Relaxed structures from a DFT study of Mo((CH3)3CN)2(N(CH3)2) adsorbed on Si-terminated Mo3Si(110)

They can include metastable forms and reference structures, such as a clean host or a free molecule. Learned potentials proposed many of the starting structures, and made any amorphous part.

A slab (C10H24Mo73N3Si36), relaxed in rev-vdW-DF2 with the first 48 atoms held:
146
Lattice="14.6733 0 0 -4.8911 13.8341 0 0 0 25" pbc="T T F"
Si 7.337 0 6
Si 3.261 1.153 6
Si -0.815 2.306 6
Si 9.782 3.459 6
Si 5.706 4.611 6
Si 1.63 5.764 6
Si -2.446 6.917 6
Si 8.152 8.07 6
Si 4.076 9.223 6
Si 0 10.376 6
Si -4.076 11.528 6
Si 6.522 12.681 6
Mo 0.815 0.288 6.865
Mo 9.782 0.865 6.865
Mo 7.337 2.594 6.865
Mo 1.63 3.17 6.865
Mo -0.815 4.9 6.865
Mo 8.152 5.476 6.865
Mo 5.706 7.205 6.865
Mo 0 7.782 6.865
Mo -2.446 9.511 6.865
Mo 6.521 10.087 6.865
Mo 4.076 11.817 6.865
Mo -1.63 12.393 6.865
Mo 5.299 0.576 7.729
Mo 12.635 0.576 7.729
Mo 4.484 2.882 7.729
Mo 11.82 2.882 7.729
Mo 3.668 5.188 7.729
Mo 11.005 5.188 7.729
Mo 2.853 7.493 7.729
Mo 10.19 7.493 7.729
Mo 2.038 9.799 7.729
Mo 9.375 9.799 7.729
Mo 1.223 12.105 7.729
Mo 8.559 12.105 7.729
Mo 8.152 0.288 8.594
Mo 2.446 0.865 8.594
Mo 0 2.594 8.594
Mo 8.967 3.17 8.594
Mo 6.522 4.9 8.594
Mo 0.815 5.476 8.594
Mo -1.63 7.205 8.594
Mo 7.337 7.782 8.594
Mo 4.891 9.511 8.594
Mo -0.815 10.087 8.594
Mo -3.261 11.817 8.594
Mo 5.706 12.393 8.594
Si 0.009 0.009 9.431
Si 10.586 1.153 9.426
Si 6.518 2.315 9.434
Si 2.427 3.444 9.444
Si -1.614 4.619 9.435
Si 8.95 5.759 9.43
Si 4.904 6.919 9.434
Si 0.799 8.063 9.44
Si -3.242 9.232 9.442
Si 7.331 10.37 9.44
Si 3.268 11.519 9.435
Si -0.844 12.674 9.48
Mo 12.946 1.989 10.319
Mo 10.694 3.788 10.314
Mo 4.79 4.285 10.307
Mo 2.538 6.081 10.32
Mo 11.308 6.596 10.312
Mo 9.062 8.386 10.317
Mo 3.163 8.898 10.304
Mo 9.707 11.208 10.338
Mo 7.421 13.006 10.304
Mo 1.574 13.515 10.26
Mo 4.151 1.443 10.373
Mo 0.869 10.706 10.353
Mo 8.577 1.738 11.143
Mo -1.241 8.64 11.144
Mo 4.501 13.261 11.146
Mo 1.198 1.724 11.174
Mo 0.407 4.042 11.168
Mo 7.753 4.043 11.155
Mo -0.41 6.339 11.157
Mo 6.931 6.341 11.158
Mo 6.107 8.643 11.16
Mo -2.037 10.934 11.227
Mo 5.299 10.95 11.155
Mo -2.913 13.254 11.155
Mo 11.325 1.419 12.1
Mo 5.841 2.064 12.058
Mo 3.185 3.689 12.106
Mo 12.294 4.359 12.109
Mo 9.705 6.031 12.108
Mo 4.143 6.651 12.105
Mo 1.56 8.336 12.096
Mo 10.654 8.95 12.118
Mo 8.066 10.632 12.073
Mo 2.518 11.277 12.073
Mo -0.089 12.954 12.136
Mo 9.001 13.595 12.074
Si 2.386 13.798 12.636
Si 13.761 2.302 12.689
Si 9.858 3.491 12.685
Si 5.619 4.588 12.674
Si 1.711 5.786 12.695
Si 12.142 6.89 12.675
Si 8.221 8.101 12.69
Si 3.989 9.2 12.678
Si 6.592 12.708 12.682
Si 3.25 1.115 12.785
Si 10.44 11.519 12.82
Si 0.122 10.338 12.886
Mo -1.792 11.818 13.782
N -1.052 13.763 14.052
H 0.79 0.24 14.41
H 5.802 1.893 14.529
N -0.728 10.41 14.521
H -0.622 7.68 14.627
N -3.875 11.977 14.644
H 9.074 13.203 14.913
C -4.496 13.255 15.031
H 4.231 2.555 15.08
H 1.526 8.86 15.054
H 1.594 13.449 15.164
C 5.004 1.805 15.299
H 10.784 9.954 15.291
C 4.451 0.38 15.364
H -2.143 8.233 15.384
C -1.052 8.169 15.515
H 9.239 10.818 15.513
C 10.34 10.921 15.565
C -0.44 9.56 15.712
H 0.417 12.236 15.687
C 0.703 13.288 15.788
C 1.078 9.415 15.894
H 1.579 10.393 15.954
H 2.523 1.035 16.138
H -4.283 13.482 16.088
H 5.478 2.057 16.262
C 3.337 0.352 16.422
H -0.84 7.538 16.392
H -1.964 13.17 16.525
H 10.618 11.175 16.601
H 1.286 8.857 16.82
H 0.975 13.487 16.836
H -2.126 10.338 16.855
C -1.043 10.207 16.967
H -0.589 11.183 17.179
H 3.73 0.668 17.4
H -0.869 9.555 17.836

A slab (C10H24Mo73N3Si36), relaxed in rev-vdW-DF2 with the first 48 atoms held:
146
Lattice="14.6733 0 0 -4.8911 13.8341 0 0 0 25" pbc="T T F"
Si 7.337 0 6
Si 3.261 1.153 6
Si -0.815 2.306 6
Si 9.782 3.459 6
Si 5.706 4.611 6
Si 1.63 5.764 6
Si -2.446 6.917 6
Si 8.152 8.07 6
Si 4.076 9.223 6
Si 0 10.376 6
Si -4.076 11.528 6
Si 6.522 12.681 6
Mo 0.815 0.288 6.865
Mo 9.782 0.865 6.865
Mo 7.337 2.594 6.865
Mo 1.63 3.17 6.865
Mo -0.815 4.9 6.865
Mo 8.152 5.476 6.865
Mo 5.706 7.205 6.865
Mo 0 7.782 6.865
Mo -2.446 9.511 6.865
Mo 6.521 10.087 6.865
Mo 4.076 11.817 6.865
Mo -1.63 12.393 6.865
Mo 5.299 0.576 7.729
Mo 12.635 0.576 7.729
Mo 4.484 2.882 7.729
Mo 11.82 2.882 7.729
Mo 3.668 5.188 7.729
Mo 11.005 5.188 7.729
Mo 2.853 7.493 7.729
Mo 10.19 7.493 7.729
Mo 2.038 9.799 7.729
Mo 9.375 9.799 7.729
Mo 1.223 12.105 7.729
Mo 8.559 12.105 7.729
Mo 8.152 0.288 8.594
Mo 2.446 0.865 8.594
Mo 0 2.594 8.594
Mo 8.967 3.17 8.594
Mo 6.522 4.9 8.594
Mo 0.815 5.476 8.594
Mo -1.63 7.205 8.594
Mo 7.337 7.782 8.594
Mo 4.891 9.511 8.594
Mo -0.815 10.087 8.594
Mo -3.261 11.817 8.594
Mo 5.706 12.393 8.594
Si 0.017 0.004 9.437
Si 10.583 1.144 9.435
Si 6.535 2.311 9.436
Si 2.426 3.455 9.441
Si -1.611 4.614 9.439
Si 8.952 5.761 9.437
Si 4.91 6.916 9.434
Si 0.791 8.061 9.448
Si -3.248 9.232 9.434
Si 7.323 10.373 9.434
Si 3.271 11.539 9.437
Si -0.831 12.677 9.444
Mo 4.169 1.477 10.318
Mo 12.95 1.976 10.319
Mo 10.687 3.772 10.305
Mo 4.791 4.287 10.315
Mo 2.526 6.101 10.323
Mo 11.322 6.599 10.319
Mo 9.056 8.398 10.312
Mo 3.198 8.911 10.274
Mo 0.894 10.672 10.331
Mo 9.687 11.21 10.322
Mo 7.434 13.002 10.318
Mo 1.534 13.511 10.31
Mo 1.224 1.729 11.164
Mo 8.558 1.726 11.162
Mo 0.398 4.033 11.171
Mo 7.742 4.034 11.159
Mo -0.43 6.337 11.181
Mo 6.929 6.345 11.161
Mo -1.245 8.65 11.184
Mo 6.119 8.651 11.163
Mo -2.043 10.947 11.154
Mo 5.309 10.951 11.164
Mo -2.852 13.259 11.165
Mo 4.488 13.257 11.158
Mo 11.33 1.409 12.105
Mo 5.781 2.042 12.105
Mo 3.192 3.733 12.117
Mo 12.284 4.335 12.075
Mo 9.722 6.03 12.073
Mo 4.154 6.666 12.083
Mo 1.52 8.315 12.088
Mo 10.661 8.956 12.095
Mo 8.08 10.635 12.111
Mo 2.514 11.253 12.059
Mo -0.073 12.93 12.106
Mo 9.04 13.567 12.111
Si 3.339 1.188 12.686
Si 13.777 2.27 12.688
Si 9.857 3.488 12.684
Si 5.628 4.587 12.684
Si 1.71 5.799 12.698
Si 8.238 8.094 12.69
Si 3.973 9.191 12.672
Si 10.525 11.498 12.694
Si 6.601 12.709 12.69
Si 2.365 13.794 12.679
Si 12.167 6.893 12.774
Si 0.045 10.403 12.82
Mo -0.067 8.059 14.253
H -1.006 5.029 14.541
N -1.936 6.942 14.569
N -0.295 9.937 14.55
H -0.171 12.738 14.586
H -3.034 8.707 15.018
H -1.795 12.099 15.013
C -1.739 5.591 15.141
H 3.551 6.855 15.076
H 1.891 11.462 15.146
H 11.976 5.04 15.15
H 1.93 4.914 15.387
C 11.813 7.705 15.44
C -0.761 12.213 15.367
H 10.843 7.179 15.504
N 0.921 7.412 15.54
C -0.129 10.856 15.707
H 3.385 8.337 16.047
C 1.365 11.033 16.013
C 3.292 7.242 16.073
H -1.362 5.679 16.172
H 1.826 10.064 16.25
H -0.754 12.871 16.25
C 1.748 5.282 16.408
H -2.432 7.803 16.449
C 1.869 6.815 16.464
H 0.751 4.95 16.73
H -1.94 10.227 16.742
H 4.013 6.84 16.802
C -0.856 10.269 16.923
H 1.498 11.713 16.869
H 2.497 4.829 17.075
H -0.491 9.256 17.14
H -0.679 10.901 17.806
C 1.535 7.312 17.882
H 1.65 8.403 17.954
H 0.502 7.049 18.153
H 2.215 6.843 18.608

A slab (C10H24Mo73N3Si36), relaxed in rev-vdW-DF2 with the first 48 atoms held:
146
Lattice="14.6733 0 0 -4.8911 13.8341 0 0 0 25" pbc="T T F"
Si 7.337 0 6
Si 3.261 1.153 6
Si -0.815 2.306 6
Si 9.782 3.459 6
Si 5.706 4.611 6
Si 1.63 5.764 6
Si -2.446 6.917 6
Si 8.152 8.07 6
Si 4.076 9.223 6
Si 0 10.376 6
Si -4.076 11.528 6
Si 6.522 12.681 6
Mo 0.815 0.288 6.865
Mo 9.782 0.865 6.865
Mo 7.337 2.594 6.865
Mo 1.63 3.17 6.865
Mo -0.815 4.9 6.865
Mo 8.152 5.476 6.865
Mo 5.706 7.205 6.865
Mo 0 7.782 6.865
Mo -2.446 9.511 6.865
Mo 6.521 10.087 6.865
Mo 4.076 11.817 6.865
Mo -1.63 12.393 6.865
Mo 5.299 0.576 7.729
Mo 12.635 0.576 7.729
Mo 4.484 2.882 7.729
Mo 11.82 2.882 7.729
Mo 3.668 5.188 7.729
Mo 11.005 5.188 7.729
Mo 2.853 7.493 7.729
Mo 10.19 7.493 7.729
Mo 2.038 9.799 7.729
Mo 9.375 9.799 7.729
Mo 1.223 12.105 7.729
Mo 8.559 12.105 7.729
Mo 8.152 0.288 8.594
Mo 2.446 0.865 8.594
Mo 0 2.594 8.594
Mo 8.967 3.17 8.594
Mo 6.522 4.9 8.594
Mo 0.815 5.476 8.594
Mo -1.63 7.205 8.594
Mo 7.337 7.782 8.594
Mo 4.891 9.511 8.594
Mo -0.815 10.087 8.594
Mo -3.261 11.817 8.594
Mo 5.706 12.393 8.594
Si 0.026 0.006 9.434
Si 10.582 1.148 9.439
Si 6.536 2.309 9.434
Si 2.432 3.454 9.434
Si -1.614 4.616 9.436
Si 8.95 5.763 9.447
Si 4.906 6.917 9.434
Si 0.802 8.064 9.431
Si -3.253 9.226 9.443
Si 7.333 10.374 9.437
Si 3.275 11.534 9.429
Si -0.827 12.684 9.43
Mo 4.174 1.472 10.321
Mo 12.948 1.983 10.315
Mo 10.691 3.782 10.314
Mo 4.795 4.291 10.319
Mo 2.543 6.087 10.325
Mo 11.317 6.595 10.313
Mo 9.029 8.391 10.344
Mo 3.165 8.898 10.317
Mo 0.918 10.701 10.313
Mo 9.722 11.218 10.323
Mo 7.427 12.995 10.29
Mo 1.535 13.508 10.323
Mo -2.014 10.967 11.143
Mo 1.231 1.732 11.16
Mo 8.552 1.726 11.159
Mo 0.415 4.035 11.161
Mo 7.741 4.034 11.16
Mo -0.403 6.341 11.158
Mo 6.922 6.342 11.175
Mo -1.212 8.649 11.157
Mo 6.104 8.639 11.16
Mo 5.285 10.949 11.156
Mo -2.84 13.252 11.181
Mo 4.475 13.256 11.156
Mo 10.696 8.969 12.035
Mo 11.352 1.403 12.107
Mo 5.784 2.036 12.113
Mo 3.185 3.723 12.111
Mo 12.311 4.349 12.094
Mo 9.694 5.998 12.1
Mo 4.148 6.648 12.118
Mo 1.561 8.325 12.106
Mo 8.021 10.619 12.144
Mo 2.518 11.263 12.114
Mo -0.067 12.943 12.114
Mo 9.049 13.576 12.057
Si 3.345 1.19 12.69
Si 13.785 2.275 12.685
Si 9.872 3.462 12.672
Si 5.624 4.569 12.688
Si 1.708 5.79 12.695
Si 12.138 6.895 12.679
Si 3.997 9.193 12.691
Si 0.091 10.395 12.674
Si 6.596 12.714 12.662
Si 2.373 13.801 12.695
Si 8.162 8.061 12.83
Si 10.563 11.519 12.796
H 8.803 5.605 14.358
Mo 8.718 10.151 14.463
N 10.512 10.953 14.505
H -1.644 12.091 14.454
N 8.287 8.266 14.609
H -1.875 9.525 14.577
H 6.413 6.385 14.816
H 10.189 6.409 15.191
H 5.411 11.355 15.158
C 9.148 6.075 15.306
H 5.949 9.672 15.382
C -2.21 12.181 15.394
H -2.781 13.122 15.359
C -2.346 9.67 15.561
C -3.143 10.982 15.595
N 7.468 11.123 15.622
H 6.95 13.176 15.562
C 8.228 7.246 15.674
H -3.01 8.811 15.746
C 6.08 10.698 15.75
C 6.776 6.754 15.788
H 8.67 12.844 15.874
H 9.113 5.28 16.068
H 6.111 7.565 16.118
C 7.652 12.491 16.08
H -1.49 12.239 16.225
H -1.558 9.677 16.33
H 6.709 5.931 16.516
H 5.76 10.746 16.808
C 8.679 7.846 17.01
H 9.738 8.139 16.968
C -3.839 11.125 16.956
H 10.063 10.354 17.101
H 10.361 12.111 17.056
H 7.458 12.562 17.167
H 8.077 8.733 17.261
H 8.562 7.106 17.816
H -3.097 11.022 17.762

A slab (C10H24Mo73N3Si36), relaxed in rev-vdW-DF2 with the first 48 atoms held:
146
Lattice="14.6733 0 0 -4.8911 13.8341 0 0 0 25" pbc="T T F"
Si 7.337 0 6
Si 3.261 1.153 6
Si -0.815 2.306 6
Si 9.782 3.459 6
Si 5.706 4.611 6
Si 1.63 5.764 6
Si -2.446 6.917 6
Si 8.152 8.07 6
Si 4.076 9.223 6
Si 0 10.376 6
Si -4.076 11.528 6
Si 6.522 12.681 6
Mo 0.815 0.288 6.865
Mo 9.782 0.865 6.865
Mo 7.337 2.594 6.865
Mo 1.63 3.17 6.865
Mo -0.815 4.9 6.865
Mo 8.152 5.476 6.865
Mo 5.706 7.205 6.865
Mo 0 7.782 6.865
Mo -2.446 9.511 6.865
Mo 6.521 10.087 6.865
Mo 4.076 11.817 6.865
Mo -1.63 12.393 6.865
Mo 5.299 0.576 7.729
Mo 12.635 0.576 7.729
Mo 4.484 2.882 7.729
Mo 11.82 2.882 7.729
Mo 3.668 5.188 7.729
Mo 11.005 5.188 7.729
Mo 2.853 7.493 7.729
Mo 10.19 7.493 7.729
Mo 2.038 9.799 7.729
Mo 9.375 9.799 7.729
Mo 1.223 12.105 7.729
Mo 8.559 12.105 7.729
Mo 8.152 0.288 8.594
Mo 2.446 0.865 8.594
Mo 0 2.594 8.594
Mo 8.967 3.17 8.594
Mo 6.522 4.9 8.594
Mo 0.815 5.476 8.594
Mo -1.63 7.205 8.594
Mo 7.337 7.782 8.594
Mo 4.891 9.511 8.594
Mo -0.815 10.087 8.594
Mo -3.261 11.817 8.594
Mo 5.706 12.393 8.594
Si 0.011 0.008 9.429
Si 10.582 1.149 9.43
Si 6.528 2.312 9.443
Si 2.428 3.452 9.433
Si -1.617 4.617 9.433
Si 8.949 5.757 9.437
Si 4.906 6.917 9.436
Si 0.793 8.068 9.44
Si -3.25 9.224 9.433
Si 7.334 10.377 9.438
Si 3.27 11.527 9.439
Si -0.832 12.672 9.46
Mo 4.159 1.444 10.345
Mo 12.942 1.985 10.31
Mo 10.689 3.784 10.316
Mo 4.794 4.281 10.309
Mo 2.54 6.082 10.317
Mo 11.315 6.595 10.322
Mo 9.06 8.385 10.316
Mo 3.165 8.897 10.3
Mo 9.703 11.216 10.347
Mo 7.43 13.014 10.313
Mo 1.555 13.523 10.297
Mo 0.898 10.705 10.353
Mo 1.212 1.734 11.142
Mo -2.052 10.946 11.142
Mo -2.864 13.278 11.146
Mo 8.567 1.734 11.158
Mo 0.404 4.04 11.163
Mo 7.737 4.032 11.165
Mo -0.408 6.334 11.163
Mo 6.924 6.334 11.164
Mo -1.244 8.632 11.159
Mo 6.122 8.644 11.151
Mo 5.311 10.954 11.157
Mo 4.499 13.266 11.157
Mo 11.335 1.419 12.11
Mo 5.744 2.019 12.102
Mo 3.18 3.692 12.085
Mo 12.294 4.355 12.107
Mo 9.701 6.024 12.112
Mo 4.143 6.642 12.108
Mo 1.547 8.333 12.089
Mo 10.659 8.945 12.097
Mo 8.083 10.638 12.089
Mo 2.578 11.281 12.069
Mo -0.07 12.94 12.133
Mo 9.026 13.583 12.093
Si 13.76 2.294 12.667
Si 9.855 3.488 12.687
Si 5.616 4.563 12.687
Si 1.714 5.785 12.691
Si 12.14 6.884 12.698
Si 8.224 8.097 12.691
Si 4.008 9.171 12.658
Si -0.016 10.345 12.725
Si 10.561 11.511 12.75
Si 6.604 12.709 12.69
Si 2.369 13.824 12.668
Si 3.242 1.108 12.807
N -0.31 11.451 14.1
Mo -2.185 12.368 14.061
H 0.585 0.692 14.419
H 2.384 11.784 14.54
N 2.706 0.705 14.575
H 2.156 10 14.701
C 1.372 1.134 15.043
H 1.282 2.235 14.994
H 4.714 1.038 15.189
H 10.136 9.614 15.206
C 1.952 10.972 15.163
H -0.01 9.063 15.316
C 0.449 11.197 15.394
H 9.012 11.878 15.424
C 3.695 1.245 15.536
N -2.983 11.801 15.533
H 3.569 2.341 15.601
C -0.128 9.912 16.009
H 0.812 13.251 15.986
H 1.23 0.801 16.083
H 2.486 11.001 16.126
H -3.133 9.189 16.221
C 10.588 9.737 16.202
H -1.196 10.039 16.223
C 9.432 11.954 16.437
C 0.308 12.356 16.375
H 3.541 0.809 16.534
C -3.884 11.232 16.515
H -0.745 12.581 16.581
H 9.534 13.017 16.695
H 9.911 9.288 16.945
H 0.396 9.668 16.946
H 8.725 11.492 17.144
H 0.791 12.085 17.327
C -3.27 11.416 17.915
H -2.31 10.889 18
H -3.103 12.483 18.125
H 10.719 11.016 18.677
